Relaxed structures: Pm-3m LaZn(100) on Pnma TiSi(110)

8 cells of LaZn(100) on 3 of TiSi(110), with [010] along [1-10]; the film is strained by +0.1% and −0.4% in the plane and +0.2% along its normal. The learned potential PET-MAD placed the film on the substrate, for up to three pairs of terminations. DFT then relaxed up to 6 Å on each side of the interface, with the rest of the substrate held and the rest of the film rigid, and the same atoms of each slab alone.

The interface (32 La, 48 Si, 48 Ti and 32 Zn atoms), relaxed in r2SCAN+rVV10:
160
Lattice="0 7.4433 0 -14.9643 0 0 0 0 40.32" pbc="T T F"
Si -13.129 0.611 7.19
Si -8.141 0.611 7.19
Si -3.152 0.611 7.19
Ti -10.615 0.014 7.807
Ti -5.627 0.014 7.807
Ti -0.639 0.014 7.807
Ti -14.362 2.746 8.307
Ti -9.374 2.746 8.307
Ti -4.386 2.746 8.307
Si -11.831 2.145 8.39
Si -6.843 2.145 8.39
Si -1.855 2.145 8.39
Si -14.331 5.261 8.661
Si -9.343 5.261 8.661
Si -4.355 5.261 8.661
Ti -11.873 4.509 9.319
Ti -6.884 4.509 9.319
Ti -1.896 4.509 9.319
Ti -13.111 7.362 9.718
Ti -8.123 7.362 9.718
Ti -3.135 7.362 9.718
Si -10.696 6.593 10.137
Si -5.708 6.593 10.137
Si -0.72 6.593 10.137
Si -13.149 2.371 10.441
Si -8.161 2.371 10.441
Si -3.172 2.371 10.441
Ti -10.604 1.622 10.815
Ti -5.616 1.622 10.815
Ti -0.628 1.622 10.815
Ti -14.319 4.509 11.257
Ti -9.331 4.509 11.257
Ti -4.343 4.509 11.257
Si -11.732 3.751 11.723
Si -6.744 3.751 11.723
Si -1.756 3.751 11.723
Si -14.239 6.955 11.989
Si -9.251 6.955 11.989
Si -4.263 6.955 11.989
Ti -11.835 6.202 12.41
Ti -6.847 6.202 12.41
Ti -1.859 6.202 12.41
Ti -13.11 1.627 12.862
Ti -8.121 1.627 12.862
Ti -3.133 1.627 12.862
Si -10.698 0.879 13.279
Si -5.71 0.879 13.279
Si -0.722 0.879 13.279
Si -13.192 4.101 13.558
Si -8.204 4.101 13.558
Si -3.216 4.101 13.558
Ti -10.616 3.353 13.975
Ti -5.627 3.353 13.975
Ti -0.639 3.353 13.975
Ti -14.322 6.228 14.448
Ti -4.357 6.228 14.444
Ti -9.333 6.241 14.46
Si -11.741 5.483 14.891
Si -6.766 5.475 14.893
Si -1.776 5.467 14.859
Si -4.268 1.249 15.135
Si -14.227 1.255 15.124
Si -9.251 1.267 15.148
Ti -1.852 0.488 15.545
Ti -11.812 0.51 15.605
Ti -6.837 0.499 15.599
Ti -13.098 3.403 16.018
Ti -8.111 3.394 16.044
Ti -3.135 3.371 16.03
Si -5.669 2.638 16.444
Si -0.722 2.628 16.383
Si -10.682 2.67 16.441
Si -3.23 5.825 16.699
Si -13.177 5.879 16.733
Si -8.205 5.874 16.746
Ti -0.633 5.091 17.122
Ti -10.621 5.137 17.222
Ti -5.632 5.094 17.195
Ti -4.348 0.492 17.574
Ti -14.326 0.555 17.567
Ti -9.35 0.578 17.617
Si -1.818 7.183 18.013
Si -6.875 7.239 18.184
Si -11.882 7.282 18.209
Si -14.302 2.999 18.25
Si -4.265 2.853 18.438
Si -9.32 3.018 18.356
Ti -1.829 2.192 18.582
Ti -6.89 2.282 18.608
Ti -11.902 2.38 18.635
Ti -3.121 5.042 19.072
Ti -13.175 5.099 19.108
Ti -8.08 5.064 19.13
Si -0.734 4.374 19.615
Si -5.643 4.255 19.727
Si -10.759 4.403 19.812
Zn -5.249 6.62 19.813
Zn -10.116 6.675 19.796
Zn -0.272 6.834 19.876
Zn -2.813 0.06 20.235
Zn -14.171 2.686 20.628
Zn -9.928 2.197 20.666
Zn -2.558 3.15 20.942
Zn -7.346 3.157 21.078
La -12.483 0.179 21.42
La -7.796 0.211 21.424
La -4.874 1.56 21.746
La -12.132 3.904 22.448
La -0.979 5.236 22.438
La -4.975 5.088 22.503
La -0.976 1.05 22.577
La -9.155 4.829 22.595
Zn -9.921 1.824 23.289
Zn -7.168 2.62 23.704
Zn -2.874 3.115 23.976
Zn -13.822 6.768 24.096
Zn -10.815 6.968 24.092
Zn -3.187 7.013 24.203
Zn -6.694 7.093 24.233
Zn -14.45 3.172 24.304
La -12.415 1.324 26.055
La -8.674 1.324 26.055
La -4.933 1.324 26.055
La -1.192 1.324 26.055
La -12.415 5.046 26.055
La -8.674 5.046 26.055
La -4.933 5.046 26.055
La -1.192 5.046 26.055
Zn -14.286 3.185 27.927
Zn -10.545 3.185 27.927
Zn -6.804 3.185 27.927
Zn -3.063 3.185 27.927
Zn -14.286 6.907 27.927
Zn -10.545 6.907 27.927
Zn -6.804 6.907 27.927
Zn -3.063 6.907 27.927
La -12.415 1.324 29.729
La -8.674 1.324 29.729
La -4.933 1.324 29.729
La -1.192 1.324 29.729
La -12.415 5.045 29.729
La -8.674 5.045 29.729
La -4.933 5.045 29.729
La -1.192 5.045 29.729
Zn -14.282 3.18 31.669
Zn -10.541 3.18 31.669
Zn -6.8 3.18 31.669
Zn -3.059 3.18 31.669
Zn -14.282 6.902 31.669
Zn -10.541 6.902 31.669
Zn -6.8 6.902 31.669
Zn -3.059 6.902 31.669
La -12.414 1.316 33.33
La -8.673 1.316 33.33
La -4.932 1.316 33.33
La -1.191 1.316 33.33
La -12.414 5.037 33.33
La -8.673 5.037 33.33
La -4.932 5.037 33.33
La -1.191 5.037 33.33

The strained slab of Pm-3m LaZn(100) alone (32 La and 32 Zn atoms), relaxed in r2SCAN+rVV10:
64
Lattice="0 7.4433 0 -14.9643 0 0 0 0 25.92" pbc="T T F"
Zn -14.674 2.493 6.511
Zn -9.959 2.49 6.507
Zn -7.191 2.491 6.508
Zn -2.477 2.493 6.508
Zn -14.675 7.208 6.513
Zn -9.959 7.205 6.512
Zn -7.192 7.205 6.513
Zn -2.477 7.207 6.51
La -12.317 4.851 7.595
La -4.834 4.85 7.586
La -12.316 1.129 8.133
La -4.835 1.129 8.133
La -8.578 4.847 8.175
La -1.095 4.85 8.176
La -8.574 1.131 8.739
La -1.097 1.129 8.74
Zn -13.904 3.277 9.922
Zn -10.735 3.276 9.927
Zn -6.419 3.282 9.918
Zn -3.256 3.281 9.923
Zn -13.905 6.425 9.921
Zn -10.734 6.426 9.925
Zn -6.42 6.42 9.916
Zn -3.255 6.421 9.921
La -12.324 1.131 11.997
La -8.583 1.131 11.997
La -4.842 1.131 11.997
La -1.101 1.131 11.997
La -12.324 4.853 11.997
La -8.583 4.853 11.997
La -4.842 4.853 11.997
La -1.101 4.853 11.997
Zn -14.194 2.992 13.87
Zn -10.453 2.992 13.87
Zn -6.712 2.992 13.87
Zn -2.971 2.992 13.87
Zn -14.194 6.713 13.87
Zn -10.453 6.713 13.87
Zn -6.712 6.713 13.87
Zn -2.971 6.713 13.87
La -12.324 1.131 15.671
La -8.583 1.131 15.671
La -4.842 1.131 15.671
La -1.101 1.131 15.671
La -12.324 4.852 15.671
La -8.583 4.852 15.671
La -4.842 4.852 15.671
La -1.101 4.852 15.671
Zn -14.191 2.987 17.611
Zn -10.45 2.987 17.611
Zn -6.709 2.987 17.611
Zn -2.968 2.987 17.611
Zn -14.191 6.708 17.611
Zn -10.45 6.708 17.611
Zn -6.709 6.708 17.611
Zn -2.968 6.708 17.611
La -12.323 1.123 19.272
La -8.582 1.123 19.272
La -4.841 1.123 19.272
La -1.1 1.123 19.272
La -12.323 4.844 19.272
La -8.582 4.844 19.272
La -4.841 4.844 19.272
La -1.1 4.844 19.272

The interface (32 La, 48 Si, 48 Ti and 32 Zn atoms), relaxed in r2SCAN+rVV10:
160
Lattice="0 7.4433 0 -14.9643 0 0 0 0 40.32" pbc="T T F"
Ti -13.018 5.649 7.001
Ti -8.03 5.649 7.001
Ti -3.042 5.649 7.001
Si -10.524 4.837 7.072
Si -5.536 4.837 7.072
Si -0.548 4.837 7.072
Si -13.182 0.673 7.297
Si -8.194 0.673 7.297
Si -3.206 0.673 7.297
Ti -10.599 7.326 7.951
Ti -5.611 7.326 7.951
Ti -0.623 7.326 7.951
Ti -14.327 2.788 8.378
Ti -9.339 2.788 8.378
Ti -4.351 2.788 8.378
Si -11.782 2.088 8.548
Si -6.794 2.088 8.548
Si -1.806 2.088 8.548
Si -14.282 5.229 9.061
Si -9.294 5.229 9.061
Si -4.306 5.229 9.061
Ti -11.848 4.489 9.435
Ti -6.86 4.489 9.435
Ti -1.872 4.489 9.435
Ti -13.114 7.371 9.879
Ti -8.126 7.371 9.879
Ti -3.138 7.371 9.879
Si -10.722 6.614 10.342
Si -5.734 6.614 10.342
Si -0.746 6.614 10.342
Si -13.161 2.362 10.576
Si -8.173 2.362 10.576
Si -3.185 2.362 10.576
Ti -10.61 1.622 10.98
Ti -5.622 1.622 10.98
Ti -0.634 1.622 10.98
Ti -14.329 4.475 11.487
Ti -9.341 4.475 11.487
Ti -4.353 4.475 11.487
Si -11.75 3.738 11.883
Si -6.762 3.738 11.883
Si -1.774 3.738 11.883
Si -14.242 6.939 12.153
Si -9.254 6.939 12.153
Si -4.266 6.939 12.153
Ti -11.831 6.191 12.571
Ti -6.843 6.191 12.571
Ti -1.855 6.191 12.571
Ti -13.11 1.627 13.041
Ti -8.121 1.627 13.041
Ti -3.133 1.627 13.041
Si -10.694 0.868 13.469
Si -5.698 0.872 13.46
Si -0.722 0.872 13.454
Si -13.181 4.104 13.748
Si -8.202 4.09 13.758
Si -3.211 4.088 13.761
Ti -10.618 3.346 14.149
Ti -5.625 3.345 14.137
Ti -0.633 3.364 14.113
Ti -14.323 6.226 14.649
Ti -9.338 6.22 14.664
Ti -4.35 6.219 14.656
Si -6.788 5.475 15.045
Si -1.801 5.488 15.043
Si -11.765 5.483 15.062
Si -14.209 1.266 15.249
Si -9.241 1.244 15.308
Si -4.231 1.247 15.303
Ti -11.818 0.483 15.806
Ti -6.83 0.48 15.77
Ti -1.823 0.487 15.792
Ti -13.08 3.394 16.197
Ti -8.088 3.353 16.229
Ti -3.117 3.404 16.257
Si -0.679 2.652 16.516
Si -10.645 2.641 16.603
Si -5.628 2.632 16.57
Si -13.142 5.828 17.037
Si -8.159 5.758 17.057
Si -3.126 5.854 17.059
Ti -5.556 5.081 17.198
Ti -0.617 5.116 17.207
Ti -10.612 5.106 17.293
Ti -14.287 0.588 17.602
Ti -9.347 0.518 17.722
Ti -4.299 0.559 17.734
Si -6.671 7.107 18.288
Ti -6.997 2.069 18.514
Si -14.367 3.011 18.453
Si -11.791 7.209 18.497
Si -1.627 7.244 18.46
Ti -1.929 2.349 18.636
Ti -11.938 2.326 18.709
Si -9.398 3.018 18.653
Si -4.519 2.976 18.715
La -7.151 4.727 20.112
La -3.144 5.163 20.147
La -14.014 5.307 20.096
La -10.533 4.991 20.723
La -14.368 1.161 20.8
La -10.185 1.065 20.903
La -3.234 1.163 20.945
La -6.58 0.902 21.028
Zn -1.273 3.391 22.11
Zn -12.358 3.03 22.228
Zn -4.897 3.456 22.407
Zn -1.13 6.406 22.459
Zn -8.547 3.184 22.595
Zn -4.958 6.283 22.573
Zn -12.441 6.663 22.602
Zn -8.444 6.391 22.65
La -3.011 1.11 24.242
La -14.209 4.701 24.246
La -14.298 1.131 24.337
La -10.49 1.129 24.317
La -6.672 1.127 24.382
La -10.541 4.793 24.435
La -2.954 4.781 24.445
La -6.72 4.75 24.546
Zn -12.35 2.931 26.266
Zn -8.609 2.931 26.266
Zn -4.868 2.931 26.266
Zn -1.127 2.931 26.266
Zn -12.35 6.653 26.266
Zn -8.609 6.653 26.266
Zn -4.868 6.653 26.266
Zn -1.127 6.653 26.266
La -14.22 1.071 28.138
La -10.479 1.071 28.138
La -6.738 1.071 28.138
La -2.997 1.071 28.138
La -14.22 4.792 28.138
La -10.479 4.792 28.138
La -6.738 4.792 28.138
La -2.997 4.792 28.138
Zn -12.342 2.932 30.008
Zn -8.601 2.932 30.008
Zn -4.86 2.932 30.008
Zn -1.119 2.932 30.008
Zn -12.342 6.654 30.008
Zn -8.601 6.654 30.008
Zn -4.86 6.654 30.008
Zn -1.119 6.654 30.008
La -14.217 1.063 31.871
La -10.476 1.063 31.871
La -6.734 1.063 31.871
La -2.994 1.063 31.871
La -14.217 4.785 31.871
La -10.476 4.785 31.871
La -6.734 4.785 31.871
La -2.994 4.785 31.871
Zn -12.343 2.925 33.541
Zn -8.602 2.925 33.541
Zn -4.861 2.925 33.541
Zn -1.12 2.925 33.541
Zn -12.343 6.646 33.541
Zn -8.602 6.646 33.541
Zn -4.861 6.646 33.541
Zn -1.12 6.646 33.541

The strained slab of Pm-3m LaZn(100) alone (32 La and 32 Zn atoms), relaxed in r2SCAN+rVV10:
64
Lattice="0 7.4433 0 -14.9643 0 0 0 0 25.92" pbc="T T F"
La -14.23 1.05 6.627
La -10.484 1.053 6.622
La -6.74 1.05 6.632
La -3.004 1.054 6.635
La -14.221 4.772 6.622
La -10.492 4.774 6.626
La -6.752 4.772 6.624
La -3.003 4.776 6.623
Zn -12.356 2.905 8.276
Zn -8.62 2.911 8.273
Zn -4.875 2.921 8.274
Zn -1.13 2.919 8.272
Zn -12.355 6.639 8.276
Zn -8.62 6.633 8.274
Zn -4.875 6.625 8.276
Zn -1.131 6.627 8.274
La -14.229 1.051 10.172
La -10.486 1.051 10.175
La -6.745 1.051 10.166
La -3.004 1.05 10.166
La -14.224 4.772 10.171
La -10.489 4.772 10.172
La -6.749 4.773 10.17
La -3.003 4.771 10.172
Zn -12.359 2.914 12.02
Zn -8.618 2.914 12.02
Zn -4.877 2.914 12.02
Zn -1.135 2.914 12.02
Zn -12.359 6.636 12.02
Zn -8.618 6.636 12.02
Zn -4.877 6.636 12.02
Zn -1.135 6.636 12.02
La -14.229 1.053 13.892
La -10.488 1.053 13.892
La -6.747 1.053 13.892
La -3.006 1.053 13.892
La -14.229 4.775 13.892
La -10.488 4.775 13.892
La -6.747 4.775 13.892
La -3.006 4.775 13.892
Zn -12.351 2.914 15.762
Zn -8.61 2.914 15.762
Zn -4.869 2.914 15.762
Zn -1.128 2.914 15.762
Zn -12.351 6.636 15.762
Zn -8.61 6.636 15.762
Zn -4.869 6.636 15.762
Zn -1.128 6.636 15.762
La -14.226 1.046 17.625
La -10.485 1.046 17.625
La -6.744 1.046 17.625
La -3.002 1.046 17.625
La -14.226 4.768 17.625
La -10.485 4.768 17.625
La -6.744 4.768 17.625
La -3.002 4.768 17.625
Zn -12.352 2.907 19.295
Zn -8.611 2.907 19.295
Zn -4.87 2.907 19.295
Zn -1.129 2.907 19.295
Zn -12.352 6.629 19.295
Zn -8.611 6.629 19.295
Zn -4.87 6.629 19.295
Zn -1.129 6.629 19.295

The interface (32 La, 48 Si, 48 Ti and 32 Zn atoms), relaxed in r2SCAN+rVV10:
160
Lattice="0 7.4433 0 -14.9643 0 0 0 0 40.32" pbc="T T F"
Ti -13.018 5.649 7.416
Ti -8.03 5.649 7.416
Ti -3.042 5.649 7.416
Si -10.524 4.837 7.487
Si -5.536 4.837 7.487
Si -0.548 4.837 7.487
Si -13.182 0.673 7.712
Si -8.194 0.673 7.712
Si -3.206 0.673 7.712
Ti -10.599 7.326 8.366
Ti -5.611 7.326 8.366
Ti -0.623 7.326 8.366
Ti -14.327 2.788 8.793
Ti -9.339 2.788 8.793
Ti -4.351 2.788 8.793
Si -11.782 2.088 8.963
Si -6.794 2.088 8.963
Si -1.806 2.088 8.963
Si -14.282 5.229 9.476
Si -9.294 5.229 9.476
Si -4.306 5.229 9.476
Ti -11.848 4.489 9.85
Ti -6.86 4.489 9.85
Ti -1.872 4.489 9.85
Ti -13.114 7.371 10.294
Ti -8.126 7.371 10.294
Ti -3.138 7.371 10.294
Si -10.722 6.614 10.757
Si -5.734 6.614 10.757
Si -0.746 6.614 10.757
Si -13.161 2.362 10.991
Si -8.173 2.362 10.991
Si -3.185 2.362 10.991
Ti -10.61 1.622 11.395
Ti -5.622 1.622 11.395
Ti -0.634 1.622 11.395
Ti -14.329 4.475 11.902
Ti -9.341 4.475 11.902
Ti -4.353 4.475 11.902
Si -11.75 3.738 12.298
Si -6.762 3.738 12.298
Si -1.774 3.738 12.298
Si -14.242 6.939 12.568
Si -9.254 6.939 12.568
Si -4.266 6.939 12.568
Ti -11.831 6.191 12.986
Ti -6.843 6.191 12.986
Ti -1.855 6.191 12.986
Ti -13.11 1.627 13.456
Ti -8.121 1.627 13.456
Ti -3.133 1.627 13.456
Si -10.696 0.874 13.878
Si -5.699 0.88 13.869
Si -0.713 0.874 13.878
Si -13.182 4.09 14.176
Si -8.204 4.102 14.159
Si -3.205 4.091 14.174
Ti -0.63 3.347 14.549
Ti -5.623 3.361 14.547
Ti -10.619 3.346 14.561
Ti -14.33 6.221 15.046
Ti -4.362 6.221 15.037
Ti -9.338 6.239 15.069
Si -11.748 5.479 15.467
Si -6.799 5.493 15.454
Si -1.775 5.471 15.473
Si -14.209 1.243 15.723
Si -4.247 1.246 15.725
Si -9.243 1.262 15.718
Ti -11.808 0.492 16.226
Ti -6.834 0.506 16.158
Ti -1.839 0.481 16.203
Ti -8.086 3.388 16.607
Ti -13.084 3.392 16.669
Ti -3.108 3.392 16.657
Si -0.677 2.643 16.968
Si -10.631 2.664 17.008
Si -5.657 2.656 16.971
Si -13.16 5.868 17.344
Si -3.206 5.856 17.364
Si -8.19 5.804 17.465
Ti -5.617 5.109 17.637
Ti -10.632 5.112 17.751
Ti -0.636 5.069 17.756
Ti -14.358 0.506 18.146
Ti -9.293 0.607 18.143
Ti -4.336 0.592 18.183
Si -6.708 7.206 18.676
Si -11.702 7.225 18.82
Si -1.77 7.16 18.771
Si -14.38 2.958 18.963
Si -4.384 3.029 18.972
Si -9.258 3.15 18.984
Ti -6.896 2.25 19.058
Ti -1.903 2.226 19.063
Ti -11.901 2.302 19.075
Zn -13.055 4.874 19.649
Zn -2.824 4.842 19.76
Zn -5.926 4.557 20.261
Zn -10.709 4.293 20.465
Zn -3.086 0.614 20.73
Zn -13.617 1.147 20.654
Zn -10.196 1.192 20.659
Zn -5.763 0.675 20.828
La -8.312 6.128 20.984
La -0.654 6.355 21.511
La -0.574 3.069 21.752
La -8.141 2.808 22
La -11.972 6.589 22.016
La -4.239 2.914 22.096
La -4.365 6.116 22.534
La -11.96 2.856 22.689
Zn -9.64 0.533 23.479
Zn -6.7 0.452 23.456
Zn -2.227 0.845 23.585
Zn -14.2 0.804 23.656
Zn -9.779 4.987 23.717
Zn -6.737 4.872 23.82
Zn -2.195 4.654 23.905
Zn -14.039 4.864 23.895
La -11.968 2.829 25.776
La -8.227 2.829 25.776
La -4.486 2.829 25.776
La -0.745 2.829 25.776
La -11.968 6.551 25.776
La -8.227 6.551 25.776
La -4.486 6.551 25.776
La -0.745 6.551 25.776
Zn -13.838 0.969 27.649
Zn -10.097 0.969 27.649
Zn -6.356 0.969 27.649
Zn -2.615 0.969 27.649
Zn -13.838 4.69 27.649
Zn -10.097 4.69 27.649
Zn -6.356 4.69 27.649
Zn -2.615 4.69 27.649
La -11.968 2.829 29.45
La -8.227 2.829 29.45
La -4.486 2.829 29.45
La -0.745 2.829 29.45
La -11.968 6.551 29.45
La -8.227 6.551 29.45
La -4.486 6.551 29.45
La -0.745 6.551 29.45
Zn -13.835 0.964 31.39
Zn -10.094 0.964 31.39
Zn -6.353 0.964 31.39
Zn -2.612 0.964 31.39
Zn -13.835 4.685 31.39
Zn -10.094 4.685 31.39
Zn -6.353 4.685 31.39
Zn -2.612 4.685 31.39
La -11.967 2.821 33.051
La -8.226 2.821 33.051
La -4.485 2.821 33.051
La -0.744 2.821 33.051
La -11.967 6.543 33.051
La -8.226 6.543 33.051
La -4.485 6.543 33.051
La -0.744 6.543 33.051
